Relaxed structures: I4/mmm WSi2(001) on P4/mmm MnGa(001)

4 cells of WSi2(001) on 5 of MnGa(001), with [010] along [120]; the film is strained by −3.5% and −3.5% in the plane and +1.4% along its normal. The learned potential PET-MAD placed the film on the substrate, for up to three pairs of terminations. DFT then relaxed up to 6 Å on each side of the interface, with the rest of the substrate held and the rest of the film rigid, and the same atoms of each slab alone.

The interface (20 Ga, 20 Mn, 24 Si and 12 W atoms), relaxed in r2SCAN+rVV10:
76
Lattice="2.7659 5.5319 0 -5.5319 2.7659 0 0 0 38.4" pbc="T T F"
Ga -1.383 1.383 6.626
Ga -4.149 4.149 6.626
Ga -1.383 4.149 6.626
Ga 1.383 4.149 6.626
Ga -1.383 6.915 6.626
Mn 0 0 8.447
Mn -2.766 2.766 8.447
Mn 0 2.766 8.447
Mn -2.766 5.532 8.447
Mn 0 5.532 8.447
Ga -1.383 1.383 10.268
Ga -4.149 4.149 10.268
Ga -1.383 4.149 10.268
Ga 1.383 4.149 10.268
Ga -1.383 6.915 10.268
Mn 0 0 12.088
Mn -2.766 2.766 12.088
Mn 0 2.766 12.088
Mn -2.766 5.532 12.088
Mn 0 5.532 12.088
Ga -1.383 1.383 13.909
Ga -4.149 4.149 13.909
Ga -1.383 4.149 13.909
Ga 1.383 4.149 13.909
Ga -1.383 6.915 13.909
Mn 0 0.001 15.72
Mn -2.759 2.765 15.73
Mn 0.002 2.774 15.73
Mn -2.768 5.527 15.73
Mn -0.006 5.535 15.73
Ga -1.352 1.351 17.57
Ga -4.184 4.121 17.57
Ga -1.383 4.151 17.565
Ga 1.418 4.182 17.57
Ga -1.413 6.952 17.57
Mn -2.517 2.651 19.39
Mn 0.119 3.019 19.39
Mn -2.884 5.287 19.39
Mn -0.248 5.654 19.389
Mn 0 0.004 19.485
Si -0.78 1.84 21.116
Si -3.697 3.552 21.115
Si 0.931 4.756 21.116
Si -1.984 6.468 21.115
W -1.382 4.154 22.251
W -2.765 1.388 22.501
W 1.384 2.771 22.501
W 0.001 0.005 22.582
Si -0.689 2.127 23.761
Si -3.41 3.462 23.761
Si 0.645 4.847 23.761
Si -2.075 6.182 23.761
Si 0 0.006 25.115
Si -2.766 1.389 25.098
Si 1.383 2.772 25.098
Si -1.383 4.155 25.118
W -0.691 2.081 26.433
W -3.457 3.463 26.433
W 0.692 4.846 26.433
W -2.074 6.229 26.433
Si 0.002 0.004 27.752
Si -2.764 1.387 27.752
Si 1.385 2.77 27.752
Si -1.381 4.153 27.752
Si -0.689 2.077 29.078
Si -3.455 3.46 29.078
Si 0.694 4.843 29.078
Si -2.072 6.226 29.078
W 0.002 0.004 30.329
W -2.764 1.387 30.329
W 1.385 2.77 30.329
W -1.381 4.153 30.329
Si -0.685 2.081 31.704
Si -3.451 3.464 31.704
Si 0.698 4.847 31.704
Si -2.068 6.23 31.704

The strained slab of I4/mmm WSi2(001) alone (24 Si and 12 W atoms), relaxed in r2SCAN+rVV10:
36
Lattice="2.7659 5.5319 0 -5.5319 2.7659 0 0 0 24" pbc="T T F"
Si -0.693 2.078 6.715
Si -3.459 3.461 6.715
Si 0.69 4.844 6.715
Si -2.076 6.227 6.715
W -0.002 0.004 8.07
W -2.768 1.386 8.07
W 1.381 2.769 8.07
W -1.385 4.152 8.07
Si -0.693 2.078 9.347
Si -3.459 3.461 9.347
Si 0.69 4.844 9.347
Si -2.076 6.227 9.347
Si -0.001 0.003 10.668
Si -2.767 1.386 10.668
Si 1.382 2.769 10.668
Si -1.384 4.152 10.668
W -0.693 2.078 12.001
W -3.459 3.461 12.001
W 0.69 4.844 12.001
W -2.076 6.227 12.001
Si 0 0.002 13.32
Si -2.766 1.385 13.32
Si 1.383 2.768 13.32
Si -1.383 4.151 13.32
Si -0.691 2.074 14.646
Si -3.457 3.457 14.646
Si 0.692 4.84 14.646
Si -2.074 6.223 14.646
W 0 0.001 15.897
W -2.766 1.384 15.897
W 1.383 2.767 15.897
W -1.383 4.15 15.897
Si -0.687 2.078 17.271
Si -3.453 3.461 17.271
Si 0.696 4.844 17.271
Si -2.07 6.227 17.271
